Relaxed structures from a DFT study of Cd on Ga's site at the intrinsic stacking fault on (111) in GaSb (F-43m)

They can include metastable forms and reference structures, such as a clean host or a free molecule. Learned potentials proposed many of the starting structures, and made any amorphous part.

A guest at one site (CdGa95Sb96, charge -1), relaxed in r2SCAN:
192
Lattice="13.009 -7.5107 0 0 15.0215 0 0 0 28.3559" pbc="T T T"
Sb 6.503 -3.754 2.634
Sb 10.848 -3.763 2.628
Sb 4.325 -0.002 2.628
Sb 8.673 0 2.637
Sb 2.161 3.748 2.628
Sb 6.506 3.757 2.634
Sb 10.844 3.766 2.628
Sb 0 7.509 2.634
Sb 4.336 7.511 2.637
Sb 8.683 7.509 2.628
Sb 2.164 11.277 2.628
Sb 0 0.001 2.737
Ga 8.676 -5.008 3.51
Ga 10.841 -1.261 3.512
Ga 6.496 -1.246 3.512
Ga 4.333 2.502 3.51
Ga 8.682 2.51 3.512
Ga 2.168 6.25 3.512
Ga 6.514 6.264 3.512
Ga 0 10.019 3.51
Ga 4.328 10.021 3.512
Ga 2.16 -1.246 3.555
Ga 0 2.494 3.555
Ga 10.85 6.265 3.554
Sb 8.674 -5.007 6.171
Sb 2.186 -1.262 6.205
Sb 6.504 -1.253 6.174
Sb 10.842 -1.25 6.174
Sb 0 2.525 6.204
Sb 4.335 2.503 6.171
Sb 8.67 2.505 6.174
Sb 10.823 6.249 6.204
Sb 2.166 6.261 6.174
Sb 6.504 6.257 6.174
Sb 0 10.016 6.171
Sb 4.338 10.016 6.174
Ga 10.842 -6.259 7.062
Ga 4.348 -2.51 7.08
Ga 8.675 -2.503 7.055
Ga 2.168 1.252 7.062
Ga 6.504 1.251 7.055
Ga 10.84 1.254 7.055
Ga 0 5.021 7.08
Ga 4.335 5.008 7.055
Ga 8.661 5.001 7.08
Ga 2.169 8.765 7.055
Ga 6.506 8.762 7.055
Ga 0 12.519 7.062
Sb 10.838 -6.258 9.717
Sb 4.344 -2.508 9.73
Sb 8.673 -2.503 9.713
Sb 2.169 1.253 9.718
Sb 6.503 1.252 9.713
Sb 10.84 1.253 9.713
Sb -0.001 5.017 9.73
Sb 4.335 5.007 9.713
Sb 8.664 5.003 9.73
Sb 2.168 8.763 9.713
Sb 6.504 8.762 9.713
Sb -0.001 12.516 9.717
Ga 6.511 -3.759 10.612
Ga 10.84 -3.754 10.605
Ga 0 0.001 10.603
Ga 4.337 0.001 10.606
Ga 8.673 0.001 10.602
Ga 2.169 3.757 10.606
Ga 6.498 3.752 10.612
Ga 10.84 3.755 10.606
Ga 0 7.519 10.612
Ga 4.336 7.511 10.602
Ga 8.671 7.512 10.606
Ga 2.169 11.266 10.606
Sb 6.507 -3.757 13.28
Sb 10.839 -3.755 13.275
Sb -0.001 0 13.274
Sb 4.336 0.001 13.275
Sb 8.672 0 13.274
Sb 2.169 3.755 13.275
Sb 6.501 3.754 13.28
Sb 10.841 3.754 13.275
Sb -0.001 7.515 13.28
Sb 4.336 7.511 13.274
Sb 8.672 7.512 13.275
Sb 2.167 11.265 13.275
Ga 10.84 -6.259 14.17
Ga 4.334 -2.504 14.164
Ga 8.673 -2.502 14.172
Ga 13.008 -2.504 14.164
Ga 6.504 1.25 14.172
Ga 2.166 1.251 14.17
Ga 10.838 1.252 14.172
Ga 4.334 5.008 14.172
Ga 8.672 5.007 14.164
Ga 13.008 5.007 14.17
Ga 2.169 8.763 14.172
Ga 6.503 8.76 14.172
Sb 10.842 -6.258 16.837
Sb 4.333 -2.501 16.829
Sb 8.674 -2.502 16.839
Sb 2.168 1.252 16.837
Sb 6.506 1.252 16.839
Sb 10.841 1.253 16.839
Sb 0.001 5.004 16.829
Sb 4.337 5.009 16.839
Sb 8.677 5.01 16.829
Sb 2.169 8.763 16.839
Sb 6.505 8.763 16.839
Sb 0.001 12.52 16.837
Ga 6.5 -3.751 17.719
Ga 10.843 -3.755 17.728
Ga 0.001 0.001 17.732
Ga 4.337 0 17.728
Ga 8.674 0.001 17.731
Ga 2.168 3.756 17.728
Ga 6.512 3.76 17.719
Ga 10.842 3.758 17.728
Ga 0.001 7.505 17.719
Ga 4.338 7.512 17.731
Ga 8.675 7.511 17.728
Ga 2.17 11.269 17.728
Sb 10.841 -3.759 20.377
Sb 6.492 -3.748 20.366
Sb 0 0 20.383
Sb 4.333 0.002 20.377
Sb 8.673 0 20.381
Sb 2.168 3.752 20.377
Sb 6.516 3.763 20.366
Sb 10.844 3.758 20.377
Sb 0 7.497 20.366
Sb 4.336 7.511 20.381
Sb 8.676 7.512 20.377
Sb 2.165 11.269 20.377
Ga 8.659 -4.998 21.243
Ga 4.351 2.512 21.244
Ga 0 9.998 21.244
Ga 2.167 -1.25 21.278
Ga 10.84 -1.256 21.265
Ga 6.501 -1.248 21.265
Ga 0.001 2.503 21.278
Ga 8.678 2.506 21.265
Ga 2.17 6.254 21.265
Ga 6.509 6.263 21.264
Ga 10.842 6.26 21.278
Ga 4.332 10.017 21.265
Sb 8.654 -4.996 23.886
Sb 10.84 -1.259 23.917
Sb 2.159 -1.246 23.928
Sb 6.498 -1.247 23.917
Sb 0 2.494 23.928
Sb 4.354 2.514 23.887
Sb 8.679 2.507 23.917
Sb 2.169 6.252 23.917
Sb 6.511 6.263 23.917
Sb 10.85 6.265 23.928
Sb 0 9.994 23.886
Sb 4.33 10.018 23.917
Ga 10.807 -6.239 24.799
Ga 4.328 -2.498 24.807
Ga 8.665 -2.502 24.799
Ga 10.844 1.245 24.799
Ga 2.202 1.272 24.799
Ga 6.509 1.259 24.799
Ga 0 4.998 24.807
Ga 4.345 5.009 24.799
Ga 8.682 5.013 24.807
Ga 2.165 8.756 24.799
Ga 6.5 8.769 24.799
Ga 0 12.479 24.799
Sb 10.764 -6.214 27.422
Sb 2.244 1.296 27.422
Sb 0 12.43 27.422
Sb 4.32 -2.494 27.461
Sb 8.65 -2.486 27.454
Sb 10.836 1.224 27.454
Sb 6.531 1.263 27.454
Sb 0 4.988 27.461
Sb 4.359 5.025 27.454
Sb 8.689 5.017 27.461
Sb 2.172 8.735 27.454
Sb 6.477 8.773 27.454
Ga 10.807 -3.751 28.318
Ga 6.489 -3.746 28.33
Cd 0 0.001 28.34
Ga 4.357 0.028 28.318
Ga 8.673 0 28.334
Ga 10.854 3.724 28.318
Ga 2.203 3.76 28.318
Ga 6.521 3.765 28.33
Ga 0 7.493 28.33
Ga 4.336 7.511 28.334
Ga 8.652 7.539 28.318
Ga 2.155 11.235 28.318
